Relaxed point defects in Pt3Sc2Ta2Ni2 (I4/mmm)

Each is one defect in a periodic cell, named by the atoms that it adds and removes. Nearby atoms may have rearranged, and its site needn't be the most stable one. Unless it was free, the lattice is the bulk crystal's, which may come from another functional.

One Ni vacancy (Ni17Pt27Sc18Ta18), relaxed in r2SCAN:
80
Lattice="9.6634 0 0 -4.8317 -4.8317 13.925 0 -19.3269 27.85" pbc="T T T"
Ni 3.291 -3.291 6.336
Ni 6.373 -3.291 6.336
Ni 0 -3.187 6.367
Ni 1.638 -4.832 7.581
Ni 4.832 -4.832 7.617
Ni 8.025 -4.832 7.581
Ta 0 -3.224 8.852
Ta 3.227 -3.227 8.896
Ta 6.436 -3.227 8.896
Pt -1.614 -4.832 10.378
Pt 1.614 -4.832 10.378
Pt 4.832 -4.832 10.504
Sc 0 -6.543 12.234
Sc 3.163 -6.5 12.215
Sc 6.5 -6.5 12.215
Pt 4.832 -8.088 13.738
Pt -1.576 -4.832 13.738
Pt 1.576 -4.832 13.738
Pt 4.832 -4.832 13.722
Pt -1.6 -8.063 14.146
Pt 1.6 -8.063 14.146
Sc 3.283 -9.663 15.626
Sc 6.381 -9.663 15.626
Sc -3.268 -6.396 15.575
Sc 0 -6.381 15.626
Sc 3.268 -6.396 15.575
Sc 0 -9.663 15.728
Pt 1.734 -11.397 17.459
Pt 7.93 -11.397 17.459
Pt 4.832 -11.288 17.52
Pt 4.832 -8.039 17.52
Pt -1.734 -7.93 17.459
Pt 1.734 -7.93 17.459
Ta 0 -9.663 18.912
Ta 0 -12.875 18.987
Ta -3.211 -9.663 18.987
Ta 3.211 -9.663 18.987
Ta 3.231 -12.894 19.07
Ta 6.433 -12.894 19.07
Ni 4.832 -11.308 20.292
Ni -1.541 -11.205 20.261
Ni 1.541 -11.205 20.261
Ni 0 -12.857 21.506
Ni 3.117 -12.78 21.509
Ni 6.547 -12.78 21.509
Ta 4.832 -14.495 22.353
Ta 1.608 -14.495 22.777
Ta 8.056 -14.495 22.777
Ta -1.605 -11.268 22.821
Ta 1.605 -11.268 22.821
Ta 4.832 -11.271 22.777
Pt 3.352 -15.975 24.193
Pt 6.312 -15.975 24.193
Pt -3.352 -13.015 24.193
Pt 3.352 -13.015 24.193
Pt 0 -16.109 24.303
Pt 0 -12.882 24.303
Sc 1.669 -17.658 26.14
Sc 7.995 -17.658 26.14
Sc 4.832 -17.615 26.159
Sc -1.712 -14.495 26.159
Sc 1.712 -14.495 26.159
Sc 4.832 -14.495 26.206
Pt 0 -16.071 27.663
Pt -3.232 -16.095 28.071
Pt 3.232 -16.095 28.071
Sc -1.564 -17.763 29.5
Sc 1.564 -17.763 29.5
Sc 4.832 -17.778 29.551
Pt 3.207 -19.327 31.445
Pt 6.456 -19.327 31.445
Pt 0 -19.327 31.661
Ta 4.832 -20.947 32.912
Ta -1.601 -20.928 32.995
Ta 1.601 -20.928 32.995
Ni -3.187 -19.327 34.217
Ni 3.187 -19.327 34.217
Ni -1.715 -21.042 35.434
Ni 1.715 -21.042 35.434
Ni 4.832 -20.965 35.431
